Relaxed structures from a DFT study of a regular O atom near the interface of amorphous Al2O3 on amorphous In3GaZn2O8

They can include metastable forms and reference structures, such as a clean host or a free molecule. Learned potentials proposed many of the starting structures, and made any amorphous part.

A reaction's end (Al52Ga10HIn30O158Zn20, charge +1), relaxed in r2SCAN:
271
Lattice="11 0 0 0 11 0 0 0 26.1985" pbc="T T T"
O 7.535 9.48 0.246
O 0.329 10.069 0.211
In 8.243 3.526 0.39
In 2.547 3.738 0.647
O 5.543 7.163 0.64
Zn 6.94 0.246 0.809
Zn 3.6 0.329 0.77
O 9.218 5.184 1.03
Ga 5.726 5.27 1.055
In 3.462 7.446 1.103
In 9.394 9.114 1.069
O 5.966 3.195 1.159
O 1.312 7.732 1.17
O 3.846 5.213 1.422
In 0.082 6.029 1.421
Zn 0.043 2.416 1.625
O 9.176 2.237 1.7
O 3.269 9.666 1.735
O 3.29 2.029 1.914
Zn 1.333 9.717 1.956
O 1.037 3.962 2.289
O 5.845 0.108 2.429
O 9.433 7.499 2.403
O 0.855 0.779 2.561
O 8.846 10.526 2.559
Zn 8.445 5.736 2.726
In 5.323 2.121 2.793
O 6.512 5.621 2.771
O 3.936 7.25 3.173
Zn 4.101 5.174 3.415
Ga 10.313 0.09 3.508
Ga 2.328 1.532 3.46
Zn 8.862 2.742 3.512
O 0.551 6.495 3.623
O 0.233 9.434 3.632
In 4.278 9.449 3.559
O 7.158 1.978 3.928
O 9.432 4.508 4.032
Ga 10.185 7.733 4.104
In 7.257 10.693 4.119
O 4.685 3.514 4.228
O 6.136 8.922 4.234
O 3.535 0.359 4.266
In 0.628 4.419 4.336
Zn 2.297 7.108 4.271
O 10.05 1.523 4.588
In 6.378 6.877 4.57
O 2.629 5.279 4.83
O 1.772 2.557 4.893
O 8.521 7.114 4.996
O 2.927 8.703 5.206
Zn 1.161 9.478 5.368
O 8.86 10.167 5.523
In 6.322 2.865 5.625
O 6.831 4.981 5.688
O 10.83 8.082 5.898
Zn 4.302 0.484 6.022
O 6.345 0.501 5.959
In 3.176 3.854 6.146
In 8.935 5.003 6.068
O 5.133 6.907 6.282
In 9.142 1.054 6.428
O 0.083 4.8 6.358
Zn 1.203 1.538 6.502
O 4.529 2.344 6.628
O 8.145 2.956 6.759
In 8.858 8.401 6.782
O 1.259 10.616 6.871
Zn 0.356 6.551 7.072
In 3.846 8.253 7.09
Zn 5.854 5.457 7.322
O 10.647 1.828 7.544
O 4.292 10.296 7.597
O 2.125 2.844 7.716
O 9.33 6.438 7.671
O 1.742 7.744 7.88
O 7.129 8.75 7.866
In 6.401 10.77 7.966
O 4.162 4.684 8.069
Ga 0.931 9.462 8.229
O 8.323 0.545 8.32
In 3.997 2.513 8.693
O 10.162 9.187 8.825
In 7.787 2.768 8.858
O 6.829 4.808 8.929
O 5.949 1.703 8.952
In 0.386 3.082 8.963
O 4.31 8.014 9.194
Zn 8.634 5.596 9.294
O 9.481 3.834 9.676
In 6.493 8.106 9.72
Zn 2.24 7.475 9.808
O 1.797 9.639 9.868
In 3.941 10.097 9.858
O 3.224 1.056 9.969
In 4.769 5.191 10.025
In 9.277 10.961 10.031
O 6.07 10.135 10.168
O 10.822 1.332 10.358
O 8.447 7.25 10.389
Ga 10.125 8.051 10.377
O 1.668 3.721 10.479
O 0.48 6.883 10.626
Zn 1.487 0.438 10.668
O 4.574 3.246 10.723
O 8.008 1.616 10.844
Zn 5.984 1.61 10.922
O 3.145 6.285 11.054
O 5.936 6.538 11.06
O 9.864 9.534 11.533
Ga 2.953 2.797 11.572
In 9.62 2.567 11.687
In 1.348 5.331 11.887
O 3.795 9.528 12.017
Zn 7.644 6.825 12.197
O 2.095 1.317 12.312
In 4.449 7.454 12.278
O 10.536 4.163 12.512
H 8.959 4.877 12.604
O 5.399 1.186 12.675
O 7.979 4.907 12.702
O 6.271 8.421 12.781
Zn 5.593 10.279 12.777
O 2.845 4.102 12.88
O 10.127 1.274 13.321
Ga 9.966 9.069 13.341
O 8.761 7.676 13.565
Ga 0.934 1.406 13.694
O 0.653 8.415 13.744
In 2.518 9.454 13.67
O 0.857 5.682 14.02
O 3.409 7.511 14.012
Ga 5.95 2.073 14.164
O 5.722 3.928 14.163
Al 10.913 4.242 14.238
Al 7.542 4.282 14.345
O 7.766 2.471 14.401
Zn 3.872 4.508 14.363
O 1.414 10.932 14.618
O 0.915 2.897 14.747
In 7.17 8.531 14.679
O 6.365 10.461 14.666
O 9.45 9.976 14.896
Al 0.748 7.118 14.957
O 9.411 4.523 15.125
In 9.156 1.108 15.238
O 7.277 5.745 15.421
O 3.13 9.388 15.738
O 5.271 1.616 15.887
O 4.064 5.778 15.906
O 10.228 7.28 15.902
Al 3.659 7.641 15.871
Al 8.96 6.034 16.044
O 5.628 7.708 15.988
O 1.935 6.903 16.211
Al 6.134 0.09 16.283
O 3.011 3.547 16.278
Al 1.889 10.519 16.322
Al 5.763 5.888 16.446
Al 9.8 8.985 16.368
Al 1.238 2.667 16.538
O 10.394 2.088 16.704
Al 2.371 5.213 16.697
O 8.109 8.462 16.684
O 7.813 0.435 16.787
O 2.079 1.164 16.88
Al 4.543 2.887 16.949
O 0.637 4.357 17.001
O 0.33 9.735 16.96
O 5.738 4.2 17.229
Al 9.776 3.622 17.392
O 5.508 9.879 17.408
Al 6.541 8.304 17.534
O 8.89 5.207 17.606
O 8.041 2.918 17.822
O 3.858 7.767 17.883
O 6.606 6.435 18.009
Al 7.255 4.48 18.149
O 2.606 10.281 18.215
Al 7.909 1.26 18.349
O 4.215 2.049 18.443
Al 4.098 9.423 18.361
O 2.538 5.33 18.451
Al 2.545 1.166 18.719
Al 0.843 9.652 18.701
O 1.428 2.617 18.772
Al 2.703 6.987 18.967
Al 1.102 4.41 19.111
O 6.469 0.648 19.18
O 10.205 3.53 19.183
O 1.328 8.035 19.186
O 6.814 8.588 19.279
O 10.145 9.133 19.273
O 9.326 0.913 19.359
Al 10.882 1.885 19.529
O 0.034 5.797 19.456
O 0.801 0.253 19.555
Al 7.199 6.854 19.731
O 7.484 4.779 19.898
Al 10.652 7.479 19.926
Al 5.07 1.595 19.972
Al 9.422 5.08 19.954
O 8.912 6.854 20.055
O 4.515 9.408 20.153
Al 6.361 10.047 20.314
Al 9.456 10.388 20.271
O 3.342 0.938 20.403
O 3.419 6.814 20.563
O 1.827 4.343 20.905
O 5.915 6.443 20.902
O 5.893 2.885 20.971
O 7.954 10.259 21.09
O 0.427 1.943 21.267
Al 6.114 4.683 21.338
Al 4.803 7.814 21.317
O 5.55 0.419 21.396
Al 0.937 0.231 21.475
O 2.064 9.866 21.55
Al 3.776 10.539 21.487
O 9.822 4.668 21.634
O 0.127 7.473 21.64
Al 2.924 5.533 21.659
O 10.398 10.435 21.739
O 6.138 8.841 21.988
Al 1.353 3.129 22.098
O 4.341 4.611 22.221
Al 6.482 1.731 22.307
Al 1.679 8.191 22.402
Al 0.084 5.789 22.535
O 3.594 8.295 22.601
O 8.148 2.31 22.693
Al 7.534 9.607 22.674
O 7.161 4.877 22.843
O 1.858 6.333 22.814
O 2.742 2.438 23.009
Al 8.8 4.114 22.979
O 0.618 4.074 23.343
O 3.96 10.941 23.301
O 0.992 0.453 23.434
Al 10.422 10.016 23.435
Al 4.116 3.429 23.524
O 8.952 8.915 23.48
O 7.01 0.106 23.589
O 5.563 2.418 23.695
O 9.785 5.902 23.777
Al 2.628 0.884 23.889
O 0.722 8.836 23.871
O 4.962 6.44 24.107
Al 6.514 5.771 24.248
Al 4.099 7.91 24.227
Al 8.501 1.497 24.26
Al 9.204 7.391 24.427
Al 5.385 10.805 24.359
O 9.806 0.331 24.575
O 9.318 3.37 24.607
O 5.338 9.103 24.835
O 7.511 7.125 24.855
Al 0.045 3.856 24.971
O 3.975 3.394 25.307
Al 0.506 0.612 25.366
O 2.772 8.039 25.358
O 2.324 0.616 25.563
Al 5.655 2.592 25.599
O 6.56 4.61 25.586
Al 0.983 8.411 25.631
O 7.431 1.793 25.66
O 5.162 0.77 25.837
O 10.231 7.768 25.805
Al 6.503 8.216 25.842
O 0.444 2.338 25.866
O 0.99 4.958 25.982

A reaction's end (Al52Ga10HIn30O158Zn20, charge +1), relaxed in r2SCAN:
271
Lattice="11 0 0 0 11 0 0 0 26.1985" pbc="T T T"
O 7.543 9.481 0.248
O 0.342 10.077 0.21
In 8.241 3.521 0.408
In 2.555 3.749 0.641
O 5.545 7.162 0.62
Zn 6.94 0.243 0.817
Zn 3.607 0.342 0.775
O 9.23 5.186 1.01
Ga 5.731 5.274 1.046
In 3.471 7.457 1.1
In 9.398 9.119 1.086
O 5.982 3.198 1.156
O 1.322 7.738 1.163
O 3.855 5.22 1.417
In 0.092 6.037 1.423
Zn 0.048 2.435 1.628
O 9.182 2.241 1.72
O 3.274 9.678 1.735
O 3.296 2.043 1.91
Zn 1.339 9.723 1.956
O 1.039 3.989 2.275
O 5.847 0.117 2.433
O 9.436 7.499 2.412
O 0.86 0.797 2.561
O 8.848 10.531 2.575
Zn 8.456 5.734 2.71
In 5.33 2.129 2.796
O 6.524 5.632 2.757
O 3.946 7.264 3.165
Zn 4.113 5.189 3.413
Ga 10.324 0.109 3.504
Ga 2.338 1.546 3.46
Zn 8.869 2.736 3.54
O 0.561 6.52 3.622
O 0.232 9.446 3.624
In 4.29 9.466 3.559
O 7.159 1.976 3.943
O 9.434 4.515 4.018
Ga 10.184 7.744 4.12
In 7.263 10.706 4.144
O 4.696 3.528 4.216
O 6.151 8.933 4.217
O 3.551 0.381 4.269
In 0.637 4.444 4.321
Zn 2.311 7.128 4.272
O 10.04 1.507 4.62
In 6.401 6.891 4.559
O 2.644 5.298 4.823
O 1.762 2.582 4.871
O 8.529 7.132 5.015
O 2.947 8.723 5.205
Zn 1.177 9.49 5.351
In 6.319 2.882 5.631
O 8.832 10.165 5.578
O 6.841 4.994 5.684
O 10.836 8.107 5.904
Zn 4.309 0.509 6.036
O 6.348 0.501 5.99
In 8.945 5.015 6.058
In 3.155 3.87 6.15
O 0.088 4.833 6.326
O 5.163 6.943 6.271
In 9.132 1.042 6.476
Zn 1.164 1.576 6.484
O 4.526 2.372 6.622
O 8.139 2.961 6.763
In 8.858 8.414 6.834
O 1.224 10.649 6.837
Zn 0.38 6.568 7.059
In 3.866 8.261 7.097
Zn 5.848 5.478 7.309
O 10.626 1.866 7.56
O 4.29 10.314 7.614
O 2.108 2.84 7.689
O 9.346 6.447 7.664
O 1.767 7.771 7.857
O 7.148 8.766 7.979
In 6.409 10.778 8.006
O 4.161 4.718 8.062
Ga 0.896 9.475 8.18
O 8.325 0.568 8.403
In 3.966 2.56 8.691
O 10.146 9.187 8.801
O 5.92 1.71 8.942
In 7.762 2.779 8.856
O 6.815 4.84 8.929
In 0.369 3.031 9.044
O 4.348 8.026 9.205
Zn 8.637 5.605 9.258
O 9.444 3.859 9.699
Zn 2.275 7.537 9.796
O 1.77 9.684 9.807
In 3.896 10.131 9.818
In 6.523 8.119 9.851
O 3.199 1.113 10.011
In 4.804 5.219 10.024
In 9.245 0.07 10.173
O 6.026 10.149 10.25
O 1.825 3.716 10.335
Ga 10.134 8.061 10.335
O 10.784 1.404 10.449
O 8.48 7.199 10.429
O 0.522 6.923 10.585
Zn 1.419 0.437 10.653
O 4.606 3.277 10.718
O 7.939 1.71 10.899
Zn 5.953 1.789 10.951
O 3.206 6.323 11.025
O 5.992 6.498 11.176
Ga 2.962 2.69 11.525
O 9.805 9.503 11.54
In 1.459 5.319 11.748
In 9.332 2.92 11.818
O 3.688 9.485 11.929
Zn 7.804 6.457 12.178
O 2.057 1.233 12.322
In 4.463 7.47 12.315
O 10.858 4.096 12.414
Zn 5.571 10.312 12.387
O 5.28 1.147 12.622
O 8.003 4.571 12.713
O 6.232 8.574 12.721
O 2.811 4.017 12.796
O 9.995 1.441 13.335
Ga 9.91 8.934 13.319
Ga 0.816 1.398 13.627
O 8.656 7.548 13.591
In 2.481 9.515 13.631
O 0.63 8.387 13.693
H 9.121 4.852 13.825
O 1.153 5.692 14.033
O 3.388 7.588 14.012
O 5.431 3.642 14.125
Al 0.21 4.262 14.108
Ga 5.859 1.751 14.244
Al 7.108 4.119 14.175
Zn 3.667 4.353 14.399
O 7.615 2.434 14.514
In 7.101 8.686 14.588
O 1.296 10.931 14.604
O 0.991 2.854 14.737
O 9.61 4.812 14.717
O 6.411 10.674 14.706
O 9.372 9.927 14.824
Al 0.806 7.12 14.934
In 9.085 1.097 15.226
O 7.181 5.578 15.257
O 3.089 9.422 15.723
Al 8.882 6.112 15.809
O 10.249 7.287 15.821
Al 3.64 7.662 15.849
O 4.019 5.772 15.856
O 5.625 7.69 15.912
O 5.21 1.549 16.025
O 2.984 3.546 16.298
O 1.925 6.949 16.261
Al 9.784 8.962 16.307
Al 1.831 10.531 16.295
Al 6.168 0.099 16.403
Al 5.726 5.856 16.363
Al 1.211 2.66 16.523
O 10.354 2.129 16.643
O 8.092 8.359 16.578
Al 2.348 5.235 16.693
O 7.873 0.375 16.863
O 2.031 1.157 16.905
Al 4.512 2.884 16.984
O 0.622 4.349 16.992
O 0.282 9.742 16.953
O 5.716 4.188 17.191
O 8.852 5.142 17.307
Al 9.771 3.606 17.436
O 5.511 9.818 17.394
Al 6.534 8.248 17.481
O 8.033 2.899 17.863
O 6.617 6.403 17.929
O 3.872 7.754 17.867
Al 7.264 4.486 18.055
O 2.592 10.27 18.223
Al 4.088 9.411 18.348
Al 7.914 1.255 18.397
O 2.529 5.326 18.448
O 4.165 2.082 18.495
Al 2.515 1.154 18.74
Al 0.83 9.647 18.692
O 1.397 2.616 18.801
Al 2.703 6.987 18.949
O 6.433 0.625 19.148
Al 1.104 4.411 19.115
O 10.176 3.535 19.205
O 1.321 8.025 19.173
O 6.82 8.55 19.233
O 10.146 9.127 19.29
O 9.325 0.924 19.408
O 0.011 5.782 19.443
O 0.792 0.25 19.566
Al 10.874 1.89 19.573
Al 7.202 6.817 19.684
O 7.51 4.794 19.822
Al 10.654 7.47 19.919
Al 5.05 1.581 19.985
Al 9.419 5.074 20.009
O 8.912 6.844 20.043
O 4.519 9.389 20.138
Al 6.359 10.009 20.288
Al 9.465 10.38 20.285
O 3.324 0.911 20.427
O 3.413 6.81 20.552
O 1.816 4.348 20.912
O 5.911 6.413 20.856
O 5.914 2.869 20.965
O 7.948 10.242 21.069
O 0.426 1.939 21.296
Al 6.107 4.667 21.323
Al 4.809 7.792 21.297
O 5.553 0.398 21.386
Al 0.944 0.223 21.487
O 2.054 9.844 21.549
Al 3.774 10.503 21.495
O 0.135 7.447 21.634
O 9.824 4.657 21.667
Al 2.927 5.532 21.655
O 10.396 10.438 21.755
O 6.152 8.81 21.959
Al 1.361 3.129 22.11
O 4.344 4.598 22.203
Al 6.49 1.704 22.308
Al 1.681 8.183 22.399
Al 0.099 5.785 22.561
O 3.61 8.304 22.584
O 8.153 2.301 22.696
Al 7.533 9.595 22.66
O 7.162 4.874 22.824
O 1.878 6.335 22.823
O 2.751 2.437 23.011
Al 8.788 4.092 22.99
O 3.964 10.933 23.303
O 1.006 0.443 23.441
O 0.634 4.079 23.355
Al 10.422 10.012 23.448
Al 4.127 3.427 23.521
O 8.95 8.914 23.48
O 7.008 0.099 23.572
O 5.569 2.41 23.689
O 9.807 5.906 23.802
Al 2.639 0.885 23.892
O 0.719 8.824 23.869
O 4.968 6.438 24.074
Al 6.519 5.77 24.237
Al 4.109 7.91 24.214
Al 8.518 1.504 24.269
Al 9.211 7.395 24.436
Al 5.391 10.804 24.359
O 9.815 0.333 24.581
O 9.319 3.366 24.609
O 7.516 7.121 24.849
O 5.354 9.099 24.82
Al 0.043 3.873 24.979
O 3.988 3.399 25.303
O 2.784 8.05 25.349
Al 0.516 0.621 25.372
O 2.334 0.638 25.568
Al 5.665 2.593 25.596
O 6.564 4.606 25.573
Al 0.991 8.417 25.631
O 7.439 1.788 25.662
O 5.169 0.77 25.834
O 10.232 7.784 25.815
Al 6.515 8.218 25.836
O 0.441 2.349 25.868
O 1.001 4.973 25.977

A reaction's end (Al52Ga10HIn30O158Zn20, charge +1), relaxed in r2SCAN:
271
Lattice="11 0 0 0 11 0 0 0 26.1985" pbc="T T T"
O 7.537 9.493 0.239
O 0.32 10.083 0.212
In 8.231 3.535 0.41
O 5.538 7.186 0.63
In 2.558 3.753 0.653
Zn 3.588 0.344 0.769
Zn 6.931 0.252 0.81
O 9.228 5.194 1.019
Ga 5.729 5.296 1.05
In 3.457 7.467 1.098
In 9.389 9.114 1.077
O 5.979 3.2 1.151
O 1.303 7.746 1.153
O 3.854 5.228 1.423
In 0.091 6.036 1.423
Zn 0.043 2.428 1.63
O 9.175 2.248 1.715
O 3.265 9.68 1.737
O 3.288 2.036 1.92
Zn 1.328 9.723 1.962
O 1.039 3.983 2.277
O 5.848 0.12 2.432
O 9.443 7.505 2.416
O 0.855 0.799 2.571
O 8.852 10.521 2.582
Zn 8.458 5.739 2.723
In 5.335 2.132 2.794
O 6.523 5.642 2.763
O 3.92 7.266 3.167
Zn 4.115 5.185 3.423
Ga 10.323 0.1 3.516
Ga 2.333 1.543 3.482
Zn 8.863 2.731 3.54
O 0.559 6.514 3.627
O 0.244 9.446 3.65
In 4.272 9.45 3.572
O 7.158 1.97 3.955
O 9.434 4.508 4.023
Ga 10.189 7.745 4.129
In 7.257 10.699 4.147
O 4.701 3.522 4.216
O 6.141 8.923 4.222
O 3.519 0.351 4.283
In 0.637 4.434 4.324
Zn 2.302 7.122 4.295
O 10.04 1.507 4.622
In 6.405 6.885 4.581
O 2.645 5.288 4.832
O 1.762 2.571 4.911
O 8.534 7.125 5.024
O 2.943 8.702 5.244
Zn 1.183 9.493 5.386
In 6.303 2.861 5.648
O 8.825 10.159 5.586
O 6.841 4.979 5.692
O 10.839 8.1 5.922
Zn 4.285 0.48 6.046
O 6.319 0.493 5.985
In 8.945 4.993 6.067
In 3.131 3.892 6.2
O 0.095 4.823 6.327
O 5.166 6.925 6.295
In 9.152 1.043 6.478
Zn 1.178 1.588 6.552
O 4.48 2.357 6.616
O 8.135 2.946 6.778
In 8.861 8.399 6.85
O 1.218 10.646 6.885
Zn 0.373 6.556 7.071
In 3.876 8.238 7.14
Zn 5.867 5.464 7.33
O 10.623 1.881 7.6
O 4.285 10.285 7.62
O 9.351 6.415 7.679
O 2.091 2.887 7.777
O 1.768 7.736 7.904
O 7.159 8.736 8.005
In 6.41 10.749 7.992
O 4.171 4.706 8.083
Ga 0.928 9.454 8.226
O 8.334 0.538 8.376
In 3.987 2.523 8.693
O 10.17 9.158 8.829
O 5.936 1.705 8.918
In 7.782 2.755 8.882
O 6.83 4.795 8.936
In 0.354 3.041 9.107
Zn 8.633 5.581 9.28
O 4.354 8.017 9.264
O 9.442 3.835 9.791
Zn 2.262 7.463 9.838
In 6.548 8.166 9.923
O 1.78 9.643 9.868
In 3.916 10.105 9.864
O 3.189 1.072 9.966
In 9.273 0.01 10.124
In 4.825 5.178 10.05
O 6.041 10.214 10.201
O 8.494 7.196 10.422
Ga 10.158 8.03 10.373
O 10.781 1.383 10.483
O 1.653 3.716 10.573
Zn 1.44 0.436 10.656
O 4.574 3.226 10.713
O 0.519 6.873 10.692
Zn 5.939 1.565 10.903
O 7.94 1.606 10.878
O 3.2 6.274 11.074
O 6.015 6.465 11.156
O 9.853 9.501 11.536
Ga 2.967 2.732 11.583
In 9.329 2.737 11.875
In 1.454 5.335 11.975
O 3.76 9.519 11.996
Zn 7.823 6.416 12.154
O 2.119 1.232 12.316
In 4.495 7.464 12.283
O 5.333 1.211 12.686
O 10.623 4.174 12.745
O 8.135 4.582 12.678
O 6.278 8.541 12.654
H 9.814 4.761 12.755
Zn 5.553 10.325 12.76
O 2.901 4.041 12.893
O 10.062 1.289 13.299
Ga 9.937 8.953 13.312
O 8.726 7.543 13.517
Ga 0.877 1.346 13.62
In 2.491 9.455 13.628
O 0.644 8.362 13.706
O 3.412 7.52 13.991
O 0.984 5.665 14.09
Ga 5.954 2.035 14.18
O 5.754 3.884 14.209
Al 7.593 4.211 14.332
O 7.774 2.391 14.43
Zn 3.913 4.433 14.373
Al 0.095 4.258 14.642
In 7.145 8.49 14.569
O 1.325 10.874 14.592
O 1.004 2.768 14.716
O 6.385 10.439 14.659
O 9.408 9.89 14.85
Al 0.799 7.129 14.969
In 9.183 1.04 15.23
O 9.412 4.462 15.267
O 7.279 5.708 15.379
O 3.143 9.401 15.7
Al 3.676 7.651 15.838
O 5.297 1.577 15.912
O 4.059 5.768 15.869
O 10.264 7.247 15.877
O 5.634 7.685 15.93
Al 8.909 6.098 16.075
O 1.971 6.953 16.238
Al 6.163 0.053 16.275
O 3.049 3.523 16.278
Al 9.798 8.94 16.331
Al 1.874 10.494 16.277
Al 5.76 5.855 16.397
Al 1.295 2.63 16.519
O 0.65 4.4 16.568
Al 2.387 5.214 16.626
O 8.129 8.301 16.626
O 10.414 2.082 16.697
O 7.852 0.369 16.794
O 2.108 1.119 16.859
Al 4.563 2.856 16.949
O 0.315 9.717 16.932
O 5.726 4.19 17.225
Al 9.707 3.638 17.256
O 5.524 9.841 17.383
Al 6.543 8.264 17.489
O 8.876 5.239 17.638
O 8.024 2.92 17.769
O 3.881 7.744 17.864
O 6.582 6.417 17.982
Al 7.236 4.483 18.14
O 2.61 10.247 18.203
Al 7.905 1.263 18.322
Al 4.107 9.402 18.335
O 4.208 2.037 18.445
O 2.458 5.312 18.392
O 1.435 2.671 18.642
Al 2.543 1.146 18.691
Al 0.847 9.653 18.67
Al 2.683 6.974 18.913
O 10.238 3.566 19.068
O 6.464 0.652 19.151
Al 1.13 4.407 19.221
O 1.317 8.031 19.158
O 6.822 8.581 19.238
O 9.323 0.938 19.337
O 10.151 9.156 19.265
Al 10.878 1.905 19.425
O 0.82 0.291 19.477
O 0.057 5.8 19.468
Al 7.194 6.852 19.706
O 7.477 4.771 19.885
Al 9.418 5.087 19.885
Al 10.649 7.494 19.909
Al 5.065 1.594 19.969
O 8.913 6.859 20.008
O 4.514 9.404 20.127
Al 9.446 10.411 20.248
Al 6.359 10.04 20.28
O 3.314 0.945 20.399
O 3.409 6.797 20.517
O 1.863 4.324 20.916
O 5.909 6.44 20.876
O 5.889 2.881 20.971
O 7.946 10.269 21.063
O 0.451 1.981 21.174
Al 6.116 4.682 21.328
Al 4.795 7.813 21.28
Al 0.952 0.264 21.418
O 5.538 0.414 21.368
O 2.052 9.87 21.511
Al 3.77 10.538 21.465
O 9.817 4.673 21.583
O 0.106 7.499 21.626
Al 2.936 5.549 21.66
O 10.405 10.482 21.699
O 6.137 8.836 21.952
Al 1.344 3.119 22.107
O 4.347 4.623 22.22
Al 6.487 1.716 22.309
Al 1.664 8.209 22.38
Al 0.059 5.806 22.501
O 3.584 8.287 22.571
O 8.15 2.328 22.684
Al 7.52 9.62 22.65
O 7.157 4.891 22.832
O 1.835 6.34 22.783
O 2.743 2.46 23.014
Al 8.805 4.146 22.958
O 0.585 4.078 23.325
O 3.95 10.942 23.28
O 0.992 0.497 23.38
O 8.954 8.946 23.448
Al 10.424 10.053 23.396
Al 4.124 3.442 23.525
O 6.981 0.117 23.552
O 5.562 2.421 23.691
O 9.752 5.921 23.729
Al 2.623 0.892 23.869
O 0.721 8.874 23.851
O 4.954 6.449 24.099
Al 6.511 5.787 24.24
Al 4.092 7.92 24.208
Al 8.538 1.563 24.262
Al 5.374 10.817 24.345
Al 9.196 7.419 24.398
O 9.816 0.358 24.552
O 9.316 3.388 24.6
O 7.504 7.153 24.831
O 5.332 9.114 24.814
Al 0.047 3.859 24.971
O 3.982 3.404 25.308
O 2.764 8.053 25.341
Al 0.502 0.62 25.366
O 2.317 0.609 25.541
O 7.437 1.802 25.65
Al 5.658 2.592 25.596
O 6.567 4.637 25.588
Al 0.974 8.432 25.616
O 5.156 0.775 25.829
O 10.223 7.787 25.778
Al 6.499 8.236 25.829
O 0.438 2.342 25.865
O 0.997 4.964 25.97
